Relaxed structures from a DFT study of interstitial Cr at the 90° Shockley partial in Si (Fd-3m)

They can include metastable forms and reference structures, such as a clean host or a free molecule. Learned potentials proposed many of the starting structures, and made any amorphous part.

The defect in the dipole's cell (CrSi576, net moment 4 μB), relaxed in r2SCAN:
577
Lattice="18.8433 -18.9121 -0.0004 21.0148 18.9121 -0.0003 0 0 15.3992" pbc="T T T"
Si 16.462 -12.988 0.044
Si 23.086 -12.989 0.044
Si 18.676 -12.2 0.038
Si 25.258 -12.155 0.036
Si 11.931 -9.85 0.031
Si 14.17 -9.049 -0.002
Si 9.705 -5.789 0.047
Si 30.728 3.399 0.043
Si 30.717 5.808 0.033
Si 32.953 6.663 0.047
Si 26.252 9.06 0
Si 28.492 9.858 0.03
Si 15.172 12.168 0.029
Si 21.755 12.212 0.037
Si 17.347 12.998 0.038
Si 23.97 13 0.047
Si 21.013 -16.15 0.1
Si 16.568 -15.346 0.086
Si 7.475 -6.655 0.051
Si 9.696 -3.372 0.068
Si 31.802 -2.903 0.095
Si 5.07 -2.748 0.107
Si 35.375 2.757 0.096
Si 8.648 2.899 0.128
Si 4.344 3.57 0.101
Si 17.254 15.35 0.087
Si 23.874 15.359 0.09
Si 19.43 16.16 0.094
Si 37.979 -0.393 0.172
Si 2.489 0.404 0.189
Si 35.734 0.407 0.218
Si 4.744 -0.391 0.259
Si 31.37 -0.62 0.444
Si 9.091 0.62 0.532
Si 11.359 0.629 1.424
Si 29.1 -0.599 1.471
Si 15.739 -0.396 1.69
Si 24.646 0.411 1.685
Si 26.375 -5.914 1.847
Si 26.445 -3.573 1.809
Si 13.147 -3.475 1.823
Si 19.895 -3.541 1.827
Si 28.663 -2.878 1.809
Si 15.447 -2.742 1.818
Si 22.13 -2.735 1.817
Si 22.391 -0.383 1.756
Si 18 0.395 1.754
Si 18.281 2.744 1.816
Si 24.948 2.754 1.817
Si 11.775 2.911 1.784
Si 27.242 3.487 1.816
Si 13.989 3.598 1.802
Si 20.516 3.551 1.829
Si 14.052 5.936 1.842
Si 15.295 -9.839 1.927
Si 21.95 -9.841 1.917
Si 28.522 -9.793 1.866
Si 17.527 -9.055 1.916
Si 24.146 -9.032 1.908
Si 30.738 -6.779 1.863
Si 17.558 -6.692 1.875
Si 24.168 -6.687 1.868
Si 13.084 -5.856 1.878
Si 19.79 -5.9 1.867
Si 20.627 5.91 1.867
Si 27.326 5.866 1.879
Si 29.586 6.627 1.945
Si 16.258 6.704 1.865
Si 22.86 6.702 1.877
Si 9.687 6.802 1.86
Si 16.282 9.048 1.905
Si 22.896 9.065 1.917
Si 11.905 9.816 1.866
Si 25.128 9.849 1.93
Si 18.478 9.854 1.916
Si 17.703 -16.142 2.02
Si 19.899 -15.347 2.017
Si 13.096 -13.021 1.978
Si 19.79 -12.992 1.969
Si 15.323 -12.21 1.964
Si 21.987 -12.195 1.962
Si 10.813 -9.029 1.957
Si 10.826 -6.623 1.959
Si 32.922 -5.983 1.961
Si 6.319 -5.886 1.981
Si 32.87 -3.653 2.016
Si 6.247 -3.514 2.02
Si 35.005 -2.771 2.024
Si 8.467 -2.649 2.029
Si 31.992 2.678 1.968
Si 5.441 2.77 2.036
Si 34.211 3.518 2.018
Si 7.569 3.663 2.04
Si 7.509 5.995 1.968
Si 29.607 9.033 1.957
Si 18.444 12.208 1.959
Si 25.107 12.219 1.967
Si 20.641 13.003 1.968
Si 20.54 15.359 2.014
Si 22.736 16.153 2.023
Si 1.421 -0.398 2.108
Si 39.03 0.411 2.101
Si 34.72 -0.415 2.178
Si 5.809 0.423 2.208
Si 32.477 0.295 2.251
Si 8.088 -0.311 2.391
Cr 30.178 1.065 3.026
Si 12.372 -0.304 3.418
Si 25.634 -0.417 3.615
Si 27.863 0.31 3.562
Si 14.665 0.406 3.591
Si 16.548 -3.54 3.75
Si 23.185 -3.539 3.748
Si 18.809 -2.752 3.749
Si 25.407 -2.764 3.728
Si 12.024 -2.647 3.74
Si 19.072 -0.4 3.687
Si 21.324 0.41 3.692
Si 14.995 2.75 3.719
Si 17.216 3.54 3.744
Si 10.774 3.76 3.734
Si 18.638 -9.843 3.847
Si 25.226 -9.822 3.837
Si 14.168 -9.052 3.848
Si 20.852 -9.05 3.837
Si 27.422 -9.046 3.793
Si 14.196 -6.67 3.808
Si 20.879 -6.693 3.797
Si 27.423 -6.727 3.777
Si 29.642 -6.05 3.779
Si 16.45 -5.904 3.795
Si 23.092 -5.892 3.788
Si 29.645 -3.744 3.754
Si 28.29 2.682 3.771
Si 21.601 2.761 3.752
Si 23.861 3.551 3.756
Si 17.322 5.896 3.785
Si 23.965 5.913 3.798
Si 10.78 6.065 3.773
Si 12.998 6.743 3.772
Si 19.536 6.7 3.796
Si 26.219 6.678 3.813
Si 13.002 9.063 3.792
Si 19.57 9.059 3.836
Si 15.2 9.836 3.835
Si 21.785 9.852 3.847
Si 16.566 -15.348 3.939
Si 16.459 -12.989 3.896
Si 23.085 -12.99 3.894
Si 18.674 -12.202 3.888
Si 25.257 -12.156 3.886
Si 11.928 -9.855 3.881
Si 7.475 -6.656 3.901
Si 9.706 -5.789 3.896
Si 9.696 -3.372 3.917
Si 30.759 3.391 3.933
Si 30.706 5.802 3.882
Si 32.949 6.654 3.897
Si 26.253 9.058 3.851
Si 28.493 9.856 3.882
Si 15.171 12.169 3.882
Si 21.755 12.212 3.888
Si 17.345 13 3.891
Si 23.97 13 3.897
Si 17.251 15.352 3.947
Si 23.874 15.359 3.941
Si 19.427 16.162 3.948
Si 21.012 -16.151 3.951
Si 31.783 -2.908 3.952
Si 5.07 -2.748 3.958
Si 37.967 -0.391 4.036
Si 2.488 0.404 4.041
Si 35.373 2.756 3.963
Si 8.648 2.899 3.978
Si 4.343 3.569 3.951
Si 4.744 -0.391 4.109
Si 35.715 0.405 4.11
Si 31.342 -0.647 4.357
Si 9.092 0.62 4.381
Si 29.038 -0.591 5.349
Si 11.36 0.629 5.273
Si 15.738 -0.396 5.541
Si 28.635 -2.886 5.648
Si 22.382 -0.386 5.621
Si 17.999 0.395 5.606
Si 24.632 0.411 5.579
Si 11.776 2.911 5.633
Si 28.521 -9.794 5.715
Si 30.738 -6.785 5.713
Si 17.557 -6.693 5.725
Si 24.16 -6.694 5.718
Si 13.084 -5.856 5.728
Si 19.789 -5.902 5.718
Si 26.365 -5.925 5.698
Si 26.426 -3.588 5.665
Si 13.147 -3.475 5.673
Si 19.894 -3.542 5.68
Si 15.447 -2.742 5.669
Si 22.129 -2.737 5.673
Si 18.28 2.744 5.666
Si 24.955 2.755 5.682
Si 27.251 3.502 5.723
Si 13.989 3.598 5.652
Si 20.515 3.551 5.68
Si 14.052 5.936 5.692
Si 20.627 5.91 5.718
Si 27.328 5.876 5.741
Si 16.258 6.704 5.715
Si 22.859 6.702 5.728
Si 9.687 6.801 5.71
Si 11.905 9.811 5.716
Si 13.093 -13.019 5.831
Si 19.789 -12.993 5.82
Si 15.32 -12.21 5.815
Si 21.985 -12.198 5.812
Si 15.295 -9.84 5.778
Si 21.946 -9.844 5.768
Si 17.526 -9.055 5.767
Si 10.814 -9.028 5.808
Si 24.142 -9.037 5.758
Si 10.827 -6.622 5.809
Si 32.917 -5.978 5.811
Si 6.319 -5.887 5.831
Si 7.509 5.995 5.817
Si 29.591 6.624 5.81
Si 16.281 9.048 5.755
Si 29.61 9.031 5.806
Si 22.897 9.065 5.767
Si 25.128 9.849 5.78
Si 18.478 9.854 5.766
Si 18.443 12.208 5.81
Si 25.107 12.219 5.816
Si 20.641 13.003 5.818
Si 17.702 -16.142 5.873
Si 19.898 -15.348 5.868
Si 32.861 -3.646 5.877
Si 6.247 -3.514 5.869
Si 34.992 -2.759 5.877
Si 8.468 -2.649 5.878
Si 31.982 2.657 5.887
Si 5.441 2.77 5.886
Si 34.197 3.523 5.876
Si 7.569 3.663 5.89
Si 20.539 15.359 5.866
Si 22.736 16.153 5.873
Si 1.42 -0.399 5.96
Si 34.623 -0.414 6.04
Si 39.029 0.411 5.958
Si 5.811 0.423 6.058
Si 8.089 -0.311 6.24
Si 32.336 0.31 6.211
Si 12.372 -0.305 7.268
Si 28.009 0.323 7.306
Si 14.665 0.406 7.441
Si 19.067 -0.4 7.542
Si 25.727 -0.393 7.468
Si 27.422 -9.047 7.643
Si 20.882 -6.69 7.648
Si 27.424 -6.728 7.626
Si 29.642 -6.048 7.625
Si 16.451 -5.903 7.645
Si 23.096 -5.886 7.639
Si 29.646 -3.743 7.589
Si 16.548 -3.54 7.601
Si 23.197 -3.53 7.601
Si 18.808 -2.752 7.601
Si 25.417 -2.738 7.58
Si 12.025 -2.647 7.59
Si 21.317 0.411 7.551
Si 14.995 2.749 7.569
Si 28.395 2.657 7.613
Si 21.596 2.761 7.605
Si 17.217 3.539 7.594
Si 23.856 3.551 7.611
Si 10.773 3.76 7.584
Si 17.322 5.895 7.634
Si 10.78 6.065 7.623
Si 12.998 6.742 7.622
Si 19.536 6.7 7.647
Si 13.002 9.062 7.642
Si 16.458 -12.99 7.746
Si 23.085 -12.991 7.743
Si 18.673 -12.202 7.738
Si 25.257 -12.156 7.736
Si 11.93 -9.851 7.732
Si 18.639 -9.842 7.697
Si 25.226 -9.823 7.687
Si 14.169 -9.05 7.699
Si 20.853 -9.048 7.688
Si 7.476 -6.656 7.75
Si 14.197 -6.669 7.658
Si 9.706 -5.789 7.746
Si 30.719 5.793 7.744
Si 23.963 5.914 7.65
Si 26.216 6.685 7.669
Si 32.949 6.662 7.75
Si 19.571 9.058 7.686
Si 26.252 9.063 7.703
Si 15.198 9.837 7.683
Si 21.785 9.852 7.697
Si 28.494 9.856 7.731
Si 15.169 12.171 7.73
Si 21.756 12.212 7.737
Si 17.343 13.002 7.74
Si 23.97 12.999 7.747
Si 21.012 -16.151 7.801
Si 16.565 -15.349 7.792
Si 9.697 -3.372 7.767
Si 31.774 -2.881 7.812
Si 5.071 -2.748 7.807
Si 35.371 2.755 7.81
Si 8.648 2.899 7.827
Si 30.73 3.377 7.766
Si 4.344 3.569 7.801
Si 17.246 15.355 7.794
Si 23.875 15.359 7.79
Si 19.422 16.162 7.797
Si 37.95 -0.393 7.883
Si 2.491 0.404 7.89
Si 35.691 0.399 7.944
Si 4.746 -0.391 7.958
Si 31.323 -0.603 8.205
Si 9.092 0.62 8.23
Si 29.058 -0.608 9.141
Si 11.359 0.63 9.123
Si 15.737 -0.396 9.393
Si 24.659 0.408 9.413
Si 26.37 -5.921 9.546
Si 26.433 -3.582 9.509
Si 13.147 -3.474 9.523
Si 19.897 -3.541 9.53
Si 28.648 -2.893 9.492
Si 15.447 -2.742 9.519
Si 22.132 -2.734 9.522
Si 22.4 -0.384 9.466
Si 17.997 0.395 9.46
Si 18.279 2.744 9.518
Si 24.965 2.752 9.526
Si 11.775 2.911 9.483
Si 27.267 3.487 9.538
Si 13.988 3.598 9.502
Si 20.513 3.552 9.533
Si 14.052 5.936 9.542
Si 15.295 -9.839 9.628
Si 21.948 -9.843 9.617
Si 28.521 -9.795 9.565
Si 17.526 -9.055 9.617
Si 24.144 -9.035 9.607
Si 30.737 -6.783 9.561
Si 17.558 -6.692 9.575
Si 24.165 -6.691 9.568
Si 13.084 -5.855 9.578
Si 19.791 -5.9 9.568
Si 20.626 5.91 9.568
Si 27.334 5.867 9.584
Si 16.258 6.703 9.563
Si 22.859 6.703 9.579
Si 9.687 6.801 9.56
Si 16.282 9.046 9.601
Si 22.896 9.065 9.617
Si 11.904 9.812 9.565
Si 18.477 9.854 9.614
Si 25.127 9.852 9.632
Si 17.703 -16.142 9.723
Si 19.899 -15.348 9.718
Si 13.094 -13.018 9.679
Si 19.79 -12.992 9.669
Si 15.32 -12.21 9.665
Si 21.986 -12.197 9.662
Si 10.814 -9.026 9.657
Si 10.827 -6.621 9.659
Si 32.917 -5.979 9.659
Si 6.319 -5.886 9.68
Si 32.857 -3.647 9.723
Si 6.248 -3.513 9.718
Si 34.989 -2.759 9.727
Si 8.468 -2.649 9.728
Si 31.962 2.655 9.723
Si 5.443 2.77 9.736
Si 34.184 3.521 9.717
Si 7.57 3.663 9.74
Si 7.509 5.995 9.667
Si 29.594 6.629 9.656
Si 29.609 9.034 9.657
Si 18.443 12.208 9.657
Si 25.107 12.221 9.667
Si 20.641 13.004 9.667
Si 20.539 15.359 9.712
Si 22.736 16.153 9.721
Si 1.42 -0.399 9.805
Si 39.028 0.41 9.798
Si 34.624 -0.412 9.893
Si 5.813 0.423 9.907
Si 8.091 -0.311 10.09
Si 32.339 0.315 10.066
Si 12.37 -0.304 11.118
Si 28.049 0.313 11.143
Si 25.752 -0.392 11.306
Si 14.661 0.406 11.291
Si 29.651 -3.741 11.442
Si 23.203 -3.527 11.449
Si 25.426 -2.736 11.427
Si 12.023 -2.646 11.44
Si 19.076 -0.399 11.39
Si 21.331 0.41 11.396
Si 14.992 2.75 11.419
Si 17.213 3.54 11.444
Si 10.774 3.76 11.434
Si 18.64 -9.841 11.546
Si 25.227 -9.821 11.537
Si 14.169 -9.049 11.548
Si 20.855 -9.047 11.537
Si 27.423 -9.045 11.493
Si 14.198 -6.668 11.508
Si 20.885 -6.688 11.497
Si 27.426 -6.725 11.475
Si 29.645 -6.046 11.475
Si 16.452 -5.902 11.495
Si 23.099 -5.884 11.488
Si 16.55 -3.539 11.45
Si 18.811 -2.751 11.451
Si 28.396 2.656 11.45
Si 21.603 2.761 11.452
Si 23.865 3.55 11.456
Si 17.321 5.897 11.484
Si 23.967 5.913 11.498
Si 10.78 6.065 11.473
Si 12.998 6.743 11.472
Si 19.534 6.701 11.496
Si 26.222 6.679 11.512
Si 13.001 9.064 11.492
Si 19.57 9.059 11.535
Si 15.2 9.832 11.53
Si 21.784 9.853 11.546
Si 21.015 -16.151 11.649
Si 16.561 -15.348 11.638
Si 16.46 -12.989 11.595
Si 23.086 -12.99 11.593
Si 18.675 -12.201 11.588
Si 25.258 -12.155 11.586
Si 11.93 -9.85 11.581
Si 7.475 -6.654 11.599
Si 9.706 -5.788 11.596
Si 9.696 -3.372 11.617
Si 30.729 3.381 11.609
Si 4.346 3.57 11.65
Si 30.718 5.797 11.591
Si 32.95 6.664 11.598
Si 26.253 9.06 11.551
Si 28.493 9.86 11.579
Si 15.173 12.163 11.574
Si 21.755 12.212 11.586
Si 17.345 13.001 11.588
Si 23.97 13.001 11.597
Si 17.249 15.353 11.64
Si 23.875 15.36 11.639
Si 19.425 16.161 11.644
Si 31.782 -2.885 11.663
Si 5.071 -2.748 11.656
Si 37.961 -0.393 11.727
Si 2.493 0.405 11.735
Si 35.365 2.757 11.652
Si 8.648 2.899 11.677
Si 4.747 -0.391 11.806
Si 35.708 0.403 11.785
Si 31.341 -0.605 12.061
Si 9.091 0.62 12.081
Si 29.076 -0.605 13.002
Si 11.358 0.63 12.974
Si 15.736 -0.396 13.24
Si 28.655 -2.888 13.345
Si 22.415 -0.384 13.312
Si 17.996 0.396 13.304
Si 24.682 0.405 13.258
Si 11.775 2.911 13.334
Si 28.521 -9.794 13.415
Si 30.738 -6.78 13.412
Si 17.56 -6.691 13.425
Si 24.167 -6.689 13.418
Si 13.084 -5.855 13.428
Si 19.793 -5.899 13.417
Si 26.373 -5.917 13.396
Si 26.439 -3.578 13.359
Si 13.147 -3.474 13.373
Si 19.901 -3.54 13.379
Si 15.446 -2.742 13.368
Si 22.137 -2.733 13.37
Si 18.278 2.745 13.364
Si 24.97 2.752 13.374
Si 27.272 3.485 13.382
Si 13.988 3.598 13.352
Si 20.512 3.552 13.376
Si 14.051 5.937 13.392
Si 20.626 5.911 13.416
Si 27.336 5.865 13.431
Si 16.257 6.704 13.414
Si 22.859 6.704 13.425
Si 9.687 6.802 13.41
Si 11.904 9.815 13.416
Si 13.097 -13.016 13.527
Si 19.791 -12.991 13.518
Si 15.323 -12.208 13.514
Si 21.988 -12.195 13.512
Si 15.296 -9.838 13.477
Si 21.95 -9.841 13.467
Si 17.528 -9.053 13.466
Si 10.814 -9.026 13.507
Si 24.145 -9.033 13.457
Si 10.827 -6.621 13.509
Si 32.924 -5.991 13.503
Si 6.319 -5.886 13.53
Si 7.509 5.995 13.517
Si 29.593 6.636 13.5
Si 16.281 9.048 13.453
Si 29.608 9.038 13.504
Si 22.896 9.066 13.466
Si 18.478 9.854 13.464
Si 25.128 9.85 13.479
Si 18.444 12.207 13.506
Si 25.107 12.22 13.516
Si 20.642 13.003 13.516
Si 17.705 -16.141 13.568
Si 19.9 -15.347 13.565
Si 32.872 -3.665 13.562
Si 6.247 -3.513 13.569
Si 34.997 -2.761 13.573
Si 8.467 -2.649 13.578
Si 39.039 0.413 13.642
Si 31.966 2.661 13.565
Si 5.442 2.77 13.586
Si 34.187 3.525 13.564
Si 7.569 3.663 13.59
Si 20.541 15.358 13.561
Si 22.737 16.153 13.571
Si 1.426 -0.398 13.652
Si 34.648 -0.411 13.729
Si 5.81 0.423 13.757
Si 8.088 -0.311 13.94
Si 32.377 0.328 13.898
Si 12.371 -0.304 14.968
Si 28.067 0.314 15.008
Si 14.664 0.406 15.14
Si 19.072 -0.399 15.233
Si 25.763 -0.393 15.161
Si 21.324 0.41 15.234
Si 27.424 -9.044 15.343
Si 20.886 -6.688 15.347
Si 27.428 -6.723 15.325
Si 29.645 -6.038 15.328
Si 16.451 -5.902 15.344
Si 23.1 -5.883 15.338
Si 29.658 -3.731 15.298
Si 16.549 -3.539 15.299
Si 23.205 -3.526 15.299
Si 18.809 -2.751 15.297
Si 25.429 -2.734 15.277
Si 12.024 -2.647 15.29
Si 14.994 2.75 15.269
Si 28.397 2.659 15.302
Si 21.597 2.761 15.296
Si 17.216 3.54 15.294
Si 23.855 3.552 15.296
Si 10.773 3.76 15.284
Si 17.322 5.897 15.334
Si 23.964 5.914 15.345
Si 10.78 6.065 15.323
Si 12.998 6.744 15.322
Si 19.536 6.701 15.346
Si 13.002 9.064 15.342
Si 18.641 -9.84 15.396
Si 25.228 -9.821 15.387
Si 20.855 -9.046 15.387
Si 14.197 -6.668 15.357
Si 26.219 6.68 15.357
Si 19.57 9.059 15.385
Si 15.2 9.835 15.383
Si 21.785 9.852 15.396
